Relaxed structures: Fm-3m TiN(100) on Pm-3m PbTiO3(100)

9 cells of TiN(100) on 5 of PbTiO3(100), with [01-1] along [012]; the film is strained by −2.1% and −2.1% in the plane and +0.9% along its normal. The learned potential PET-MAD placed the film on the substrate, for up to three pairs of terminations. DFT then relaxed up to 6 Å on each side of the interface, with the rest of the substrate held and the rest of the film rigid, and the same atoms of each slab alone.

The interface (54 N, 75 O, 25 Pb and 79 Ti atoms), relaxed in r2SCAN+rVV10:
233
Lattice="3.9296 7.8592 0 -7.8592 3.9296 0 0 0 44.8" pbc="T T F"
O -2.101 1.958 7.038
O -6.03 5.888 7.038
O -2.101 5.888 7.038
O 1.829 5.888 7.038
O -2.101 9.817 7.038
Pb -7.421 3.977 7.052
Pb -3.491 3.977 7.052
Pb 0.438 3.977 7.052
Pb -3.491 7.907 7.052
Pb 0.438 7.907 7.052
Ti -1.837 1.986 8.912
O -6.017 3.921 8.921
O -2.087 3.921 8.921
O 1.842 3.921 8.921
Ti -5.766 5.916 8.912
Ti -1.837 5.916 8.912
Ti 2.093 5.916 8.912
O -2.087 7.851 8.921
O 1.842 7.851 8.921
Ti -1.837 9.846 8.912
O -0.039 1.934 8.959
O -3.969 5.864 8.959
O -0.039 5.864 8.959
O -3.969 9.793 8.959
O -0.039 9.793 8.959
O -2.051 1.951 10.934
O -5.981 5.88 10.934
O -2.051 5.88 10.934
O 1.879 5.88 10.934
O -2.051 9.81 10.934
Pb -7.649 3.962 10.967
Pb -3.72 3.962 10.967
Pb 0.21 3.962 10.967
Pb -3.72 7.891 10.967
Pb 0.21 7.891 10.967
O -3.93 1.965 12.895
Ti -1.965 1.965 12.895
O 0 1.965 12.895
O -5.894 3.93 12.895
O -1.965 3.93 12.895
O 1.965 3.93 12.895
Ti -5.894 5.894 12.895
O -3.93 5.894 12.895
Ti -1.965 5.894 12.895
O 0 5.894 12.895
Ti 1.965 5.894 12.895
O -1.965 7.859 12.895
O 1.965 7.859 12.895
O -3.93 9.824 12.895
Ti -1.965 9.824 12.895
Pb 0 0 14.86
O -1.965 1.965 14.86
Pb -3.93 3.93 14.86
Pb 0 3.93 14.86
O -5.894 5.894 14.86
O -1.965 5.894 14.86
O 1.965 5.894 14.86
Pb -3.93 7.859 14.86
Pb 0 7.859 14.86
O -1.965 9.824 14.86
O -3.93 1.965 16.825
Ti -1.965 1.965 16.825
O 0 1.965 16.825
O -5.894 3.93 16.825
O -1.965 3.93 16.825
O 1.965 3.93 16.825
Ti -5.894 5.894 16.825
O -3.93 5.894 16.825
Ti -1.965 5.894 16.825
O 0 5.894 16.825
Ti 1.965 5.894 16.825
O -1.965 7.859 16.825
O 1.965 7.859 16.825
O -3.93 9.824 16.825
Ti -1.965 9.824 16.825
Pb 0 0 18.789
O -1.965 1.965 18.789
Pb -3.93 3.93 18.789
Pb 0 3.93 18.789
O -5.894 5.894 18.789
O -1.965 5.894 18.789
O 1.965 5.894 18.789
Pb -3.93 7.859 18.789
Pb 0 7.859 18.789
O -1.965 9.824 18.789
O -0.049 2.023 20.74
Ti -5.945 5.859 20.732
Ti 1.99 5.939 20.7
O -2.03 7.855 20.684
O -3.925 9.803 20.727
Ti -1.872 9.785 20.715
O -3.932 2.004 20.778
Ti -1.979 1.973 20.758
O -5.976 3.889 20.752
O 1.932 3.924 20.841
O -2.045 3.97 20.759
O -4.016 5.885 20.813
Ti -1.867 5.897 20.793
O 0.002 5.916 20.794
O 2.006 7.891 20.782
Pb -3.801 7.753 22.307
Pb -3.824 11.701 22.506
Pb 0.073 3.948 22.617
Pb -3.807 4.022 22.636
O 2.138 5.976 22.699
O -6.23 5.61 22.771
O -2.199 5.978 22.777
O -1.941 2.267 22.873
O -1.912 9.705 22.858
Pb 0.539 7.764 23.491
O -5.874 7.643 24.067
Ti 2.542 5.293 24.374
Ti -6.404 5.663 24.724
Ti -1.792 9.651 24.698
Ti -1.863 2.522 24.812
O -2.249 4.469 24.948
Ti -2.712 6.278 24.873
O -1.243 0.733 25.006
O -3.803 2.062 24.985
O -0.022 3.017 24.992
O -6.284 3.589 24.951
O -4.567 5.831 24.962
O -1.273 7.579 24.986
O -3.553 8.813 24.997
O 1.208 6.198 25.155
Ti -1.116 0.7 26.935
N -1.739 2.686 27.009
Ti 0.282 3.4 26.975
Ti -6.305 3.476 27.012
Ti -2.332 4.672 26.989
N -6.935 5.388 26.961
Ti -4.902 6.029 26.999
N -2.983 6.692 26.986
Ti -1.043 7.332 27.012
N -5.643 8.01 27.009
N -1.743 9.344 27.013
Ti -3.73 2.09 27.071
N -4.326 4.054 27.134
N -0.426 5.351 27.121
Ti 1.486 6.044 27.072
N 0.874 8.002 27.142
Ti -3.715 8.702 27.058
N -4.354 10.617 27.083
N -1.063 0.8 29.134
Ti -1.736 2.744 29.149
N -6.317 3.412 29.143
N 0.244 3.394 29.119
Ti -6.934 5.364 29.121
N -4.998 6.042 29.146
Ti -3.034 6.644 29.099
N -1.084 7.347 29.138
N -3.679 8.644 29.143
N -3.691 2.091 29.16
Ti -4.34 4.073 29.22
N -2.367 4.707 29.155
Ti -0.414 5.368 29.223
N 1.545 6.022 29.169
Ti -5.654 8.002 29.186
Ti 0.902 7.983 29.234
Ti -1.725 9.336 29.178
Ti -4.36 10.627 29.216
Ti -1.068 0.776 31.297
Ti -3.694 2.11 31.283
N -1.718 2.749 31.307
Ti -6.303 3.414 31.29
Ti 0.243 3.416 31.279
N -4.344 4.064 31.327
Ti -2.385 4.715 31.304
N -6.966 5.38 31.295
N -0.419 5.368 31.331
Ti -4.99 6.018 31.298
Ti 1.547 6.028 31.291
N -3.032 6.686 31.292
Ti -1.064 7.331 31.292
N -5.653 7.986 31.316
N 0.893 7.999 31.337
Ti -3.697 8.654 31.271
N -1.728 9.299 31.318
N -4.34 10.612 31.327
N -1.068 0.787 33.411
N -3.688 2.097 33.411
Ti -1.724 2.754 33.444
N -6.308 3.407 33.411
N 0.242 3.407 33.411
Ti -4.344 4.064 33.444
N -2.378 4.717 33.411
Ti -6.963 5.374 33.444
Ti -0.414 5.374 33.444
N -4.998 6.027 33.411
N 1.552 6.027 33.411
Ti -3.034 6.684 33.444
N -1.068 7.337 33.411
Ti -5.654 7.994 33.444
Ti 0.896 7.994 33.444
N -3.688 8.647 33.411
Ti -1.724 9.303 33.444
Ti -4.344 10.613 33.444
Ti -1.072 0.787 35.534
Ti -3.691 2.097 35.534
Ti -6.311 3.407 35.534
Ti 0.238 3.407 35.534
Ti -2.381 4.717 35.534
Ti -5.001 6.027 35.534
Ti 1.548 6.027 35.534
Ti -1.072 7.336 35.534
Ti -3.691 8.646 35.534
N -1.725 2.751 35.556
N -4.345 4.061 35.556
N -6.964 5.371 35.556
N -0.415 5.371 35.556
N -3.035 6.681 35.556
N -5.654 7.991 35.556
N 0.895 7.991 35.556
N -1.725 9.301 35.556
N -4.345 10.61 35.556
Ti -1.725 2.752 37.559
Ti -4.345 4.062 37.559
Ti -6.965 5.372 37.559
Ti -0.415 5.372 37.559
Ti -3.035 6.681 37.559
Ti -5.655 7.991 37.559
Ti 0.895 7.991 37.559
Ti -1.725 9.301 37.559
Ti -4.345 10.611 37.559
N -1.07 0.788 37.766
N -3.69 2.098 37.766
N -6.309 3.408 37.766
N 0.24 3.408 37.766
N -2.38 4.718 37.766
N -5 6.028 37.766
N 1.55 6.028 37.766
N -1.07 7.338 37.766
N -3.69 8.648 37.766

The strained slab of Fm-3m TiN(100) alone (54 N and 54 Ti atoms), relaxed in r2SCAN+rVV10:
108
Lattice="3.9296 7.8592 0 -7.8592 3.9296 0 0 0 24" pbc="T T F"
N -1.725 2.749 6.625
N -4.345 4.059 6.625
N -6.964 5.369 6.625
N -0.415 5.369 6.625
N -3.035 6.679 6.625
N -5.655 7.989 6.625
N 0.895 7.988 6.625
N -1.725 9.298 6.625
N -4.345 10.608 6.625
Ti -1.07 0.784 6.818
Ti -3.69 2.094 6.818
Ti -6.31 3.404 6.818
Ti 0.24 3.404 6.818
Ti -2.38 4.714 6.818
Ti -5 6.024 6.818
Ti 1.55 6.024 6.818
Ti -1.07 7.334 6.818
Ti -3.69 8.644 6.818
N -1.07 0.784 8.801
N -3.69 2.094 8.801
N -6.309 3.404 8.801
N 0.24 3.404 8.801
N -2.38 4.714 8.801
N -5 6.024 8.801
N 1.55 6.024 8.801
N -1.07 7.334 8.801
N -3.69 8.643 8.801
Ti -1.725 2.749 8.868
Ti -4.344 4.059 8.868
Ti -6.965 5.369 8.868
Ti -0.415 5.369 8.869
Ti -3.035 6.679 8.869
Ti -5.654 7.989 8.869
Ti 0.895 7.989 8.868
Ti -1.725 9.299 8.868
Ti -4.345 10.608 8.869
Ti -1.07 0.784 10.912
Ti -3.69 2.094 10.912
Ti -6.309 3.404 10.912
Ti 0.24 3.404 10.912
Ti -2.38 4.714 10.912
Ti -5 6.024 10.912
Ti 1.55 6.024 10.912
Ti -1.07 7.333 10.912
Ti -3.69 8.643 10.912
N -1.725 2.749 10.976
N -4.345 4.059 10.976
N -6.964 5.369 10.976
N -0.415 5.369 10.976
N -3.035 6.679 10.976
N -5.654 7.989 10.976
N 0.895 7.989 10.976
N -1.725 9.298 10.976
N -4.345 10.608 10.976
N -1.069 0.783 13.051
N -3.689 2.093 13.051
Ti -1.725 2.75 13.085
N -6.309 3.403 13.051
N 0.241 3.403 13.051
Ti -4.345 4.06 13.085
N -2.379 4.713 13.051
Ti -6.964 5.369 13.085
Ti -0.415 5.369 13.085
N -4.999 6.022 13.051
N 1.551 6.022 13.051
Ti -3.035 6.679 13.085
N -1.069 7.332 13.051
Ti -5.654 7.989 13.085
Ti 0.895 7.989 13.085
N -3.689 8.642 13.051
Ti -1.725 9.299 13.085
Ti -4.345 10.609 13.085
Ti -1.073 0.783 15.174
Ti -3.692 2.093 15.174
N -1.726 2.747 15.197
Ti -6.312 3.402 15.174
Ti 0.237 3.402 15.174
N -4.345 4.057 15.197
Ti -2.382 4.712 15.174
N -6.965 5.367 15.197
N -0.416 5.367 15.197
Ti -5.002 6.022 15.174
Ti 1.547 6.022 15.174
N -3.035 6.676 15.197
Ti -1.073 7.332 15.174
N -5.655 7.986 15.197
N 0.894 7.986 15.197
Ti -3.692 8.642 15.174
N -1.726 9.296 15.197
N -4.345 10.606 15.197
Ti -1.726 2.748 17.199
Ti -4.346 4.057 17.199
Ti -6.966 5.367 17.199
Ti -0.416 5.367 17.199
Ti -3.036 6.677 17.199
Ti -5.656 7.987 17.199
Ti 0.894 7.987 17.199
Ti -1.726 9.297 17.199
Ti -4.346 10.607 17.199
N -1.071 0.784 17.407
N -3.691 2.094 17.407
N -6.31 3.404 17.407
N 0.239 3.404 17.407
N -2.381 4.714 17.407
N -5.001 6.023 17.407
N 1.549 6.023 17.407
N -1.071 7.333 17.407
N -3.691 8.643 17.407

The interface (54 N, 75 O, 25 Pb and 79 Ti atoms), relaxed in r2SCAN+rVV10:
233
Lattice="3.9296 7.8592 0 -7.8592 3.9296 0 0 0 44.8" pbc="T T F"
O -3.872 2.022 6.764
O 0.057 2.022 6.764
O -5.832 3.98 6.768
O -1.902 3.98 6.768
O -3.872 5.951 6.764
O 0.057 5.951 6.764
O -5.832 7.91 6.768
O -1.902 7.91 6.768
O 2.028 7.91 6.768
O -3.872 9.881 6.764
Ti -2.044 1.895 6.908
Ti -5.974 5.824 6.908
Ti -2.044 5.824 6.908
Ti 1.885 5.824 6.908
Ti -2.044 9.754 6.908
Pb -4.052 3.829 8.6
Pb -0.123 3.828 8.6
Pb -4.052 7.758 8.6
Pb -0.123 7.758 8.6
Pb 3.807 7.758 8.6
O -1.912 2.011 8.733
O -5.841 5.941 8.733
O -1.912 5.941 8.733
O 2.018 5.941 8.733
O -1.912 9.871 8.733
O -3.887 2.012 10.731
O 0.042 2.012 10.731
O -5.838 3.965 10.733
O -1.908 3.965 10.733
O -3.887 5.941 10.731
O 0.043 5.941 10.731
O -5.838 7.894 10.733
O -1.908 7.894 10.733
O 2.021 7.894 10.733
O -3.887 9.871 10.731
Ti -2.035 1.903 10.753
Ti -5.965 5.833 10.753
Ti -2.035 5.833 10.753
Ti 1.895 5.833 10.753
Ti -2.035 9.762 10.753
Pb 0 0 12.673
O -1.965 1.965 12.673
Pb -3.93 3.93 12.673
Pb 0 3.93 12.673
O -5.894 5.894 12.673
O -1.965 5.894 12.673
O 1.965 5.894 12.673
Pb -3.93 7.859 12.673
Pb 0 7.859 12.673
O -1.965 9.824 12.673
O -3.93 1.965 14.638
Ti -1.965 1.965 14.638
O 0 1.965 14.638
O -5.894 3.93 14.638
O -1.965 3.93 14.638
O 1.965 3.93 14.638
Ti -5.894 5.894 14.638
O -3.93 5.894 14.638
Ti -1.965 5.894 14.638
O 0 5.894 14.638
Ti 1.965 5.894 14.638
O -1.965 7.859 14.638
O 1.965 7.859 14.638
O -3.93 9.824 14.638
Ti -1.965 9.824 14.638
Pb 0 0 16.603
O -1.965 1.965 16.603
Pb -3.93 3.93 16.603
Pb 0 3.93 16.603
O -5.894 5.894 16.603
O -1.965 5.894 16.603
O 1.965 5.894 16.603
Pb -3.93 7.859 16.603
Pb 0 7.859 16.603
O -1.965 9.824 16.603
O -3.93 1.965 18.568
Ti -1.965 1.965 18.568
O 0 1.965 18.568
O -5.894 3.93 18.568
O -1.965 3.93 18.568
O 1.965 3.93 18.568
Ti -5.894 5.894 18.568
O -3.93 5.894 18.568
Ti -1.965 5.894 18.568
O 0 5.894 18.568
Ti 1.965 5.894 18.568
O -1.965 7.859 18.568
O 1.965 7.859 18.568
O -3.93 9.824 18.568
Ti -1.965 9.824 18.568
Pb 0.075 0.197 20.422
Pb -3.925 7.745 20.372
Pb 0.069 7.957 20.388
O -2.023 1.848 20.547
Pb -0.096 3.997 20.498
Pb -3.804 4.051 20.535
O -5.899 5.876 20.546
O -1.966 5.909 20.545
O 2.014 5.913 20.601
O -2.05 9.746 20.594
O -1.992 3.9 22.346
Ti 2.003 5.908 22.399
Ti -2.012 9.835 22.391
O -0.025 1.961 22.506
O -3.912 5.863 22.521
Ti -1.907 2.018 22.579
O -6 3.888 22.561
O 0.082 5.803 22.64
Ti -5.857 5.917 22.58
Ti -1.945 5.941 22.647
O -5.809 7.869 22.627
O -0.124 9.794 22.62
O 1.892 7.798 22.721
O -1.958 7.877 22.772
O -3.944 9.791 22.9
Pb 0.119 8.023 24.26
O -2.181 2.082 24.412
Pb -3.826 3.896 24.397
Pb -0.011 4.046 24.418
Pb -7.601 4.065 24.418
O -1.872 5.605 24.427
O -5.926 5.828 24.431
Pb -4.101 7.857 24.381
O 1.916 5.382 25.098
O -1.94 10.36 25.096
Ti 1.948 5.317 26.925
Ti -1.956 10.452 26.909
N -1.299 1.994 27.331
N -3.936 3.298 27.268
N -6.555 4.595 27.303
N -0.005 4.623 27.273
N -2.643 5.929 27.332
N 1.307 7.246 27.309
N -5.248 7.25 27.307
N -1.318 8.535 27.317
N -3.937 9.853 27.319
Ti 0.661 2.657 27.466
Ti -1.97 3.965 27.487
Ti -4.607 5.263 27.463
Ti -0.679 6.571 27.47
Ti -3.29 7.887 27.485
Ti 3.276 7.888 27.484
Ti 0.67 9.214 27.475
N 0.656 2.628 29.439
N -4.599 5.292 29.438
N 1.971 5.278 29.445
N -0.674 6.6 29.442
N 0.661 9.181 29.445
Ti -1.319 2.026 29.515
Ti -3.98 3.294 29.513
N -1.972 3.961 29.454
Ti -6.526 4.541 29.504
Ti 0.036 4.628 29.512
Ti -2.623 5.895 29.515
Ti 1.317 7.164 29.508
Ti -5.278 7.307 29.504
N -3.277 7.876 29.454
N 3.263 7.903 29.453
Ti -1.33 8.617 29.507
Ti -3.936 9.854 29.493
N -1.984 10.501 29.45
N -1.313 1.987 31.626
Ti 0.652 2.668 31.56
N -3.935 3.305 31.621
Ti -1.972 3.96 31.564
N -6.562 4.622 31.617
N -0.008 4.614 31.622
Ti -4.596 5.252 31.56
Ti 1.946 5.268 31.625
N -2.631 5.933 31.626
Ti -0.65 6.567 31.559
N -5.241 7.227 31.618
N 1.304 7.244 31.618
Ti -3.288 7.904 31.558
Ti 3.274 7.874 31.558
N -1.318 8.534 31.618
Ti 0.637 9.212 31.56
N -3.936 9.854 31.616
Ti -1.96 10.511 31.627
Ti -1.317 1.996 33.736
N 0.649 2.649 33.703
Ti -3.937 3.305 33.736
N -1.971 3.958 33.703
Ti -6.557 4.615 33.736
Ti -0.007 4.615 33.736
N -4.591 5.268 33.703
N 1.958 5.268 33.703
Ti -2.627 5.925 33.736
N -0.661 6.578 33.703
Ti -5.247 7.235 33.736
Ti 1.302 7.235 33.736
N -3.281 7.888 33.703
N 3.268 7.888 33.703
Ti -1.317 8.545 33.736
N 0.649 9.198 33.703
Ti -3.937 9.855 33.736
N -1.971 10.508 33.703
N -1.318 1.993 35.848
Ti 0.645 2.648 35.825
N -3.938 3.303 35.848
Ti -1.975 3.958 35.825
N -6.557 4.612 35.848
N -0.008 4.612 35.848
Ti -4.594 5.268 35.825
Ti 1.955 5.268 35.825
N -2.628 5.922 35.848
Ti -0.665 6.578 35.825
N -5.248 7.232 35.848
N 1.302 7.232 35.848
Ti -3.285 7.888 35.825
Ti 3.265 7.888 35.825
N -1.318 8.542 35.848
Ti 0.645 9.198 35.825
N -3.938 9.852 35.848
Ti -1.975 10.507 35.825
Ti -1.318 1.993 37.85
Ti -3.938 3.303 37.85
Ti -6.558 4.613 37.85
Ti -0.009 4.613 37.85
Ti -2.628 5.923 37.85
Ti -5.248 7.233 37.85
Ti 1.301 7.233 37.85
Ti -1.318 8.543 37.85
Ti -3.938 9.853 37.85
N 0.647 2.65 38.058
N -1.973 3.959 38.058
N -4.593 5.269 38.058
N 1.957 5.269 38.058
N -0.663 6.579 38.058
N -3.283 7.889 38.058
N 3.266 7.889 38.058
N 0.647 9.199 38.058
N -1.973 10.509 38.058
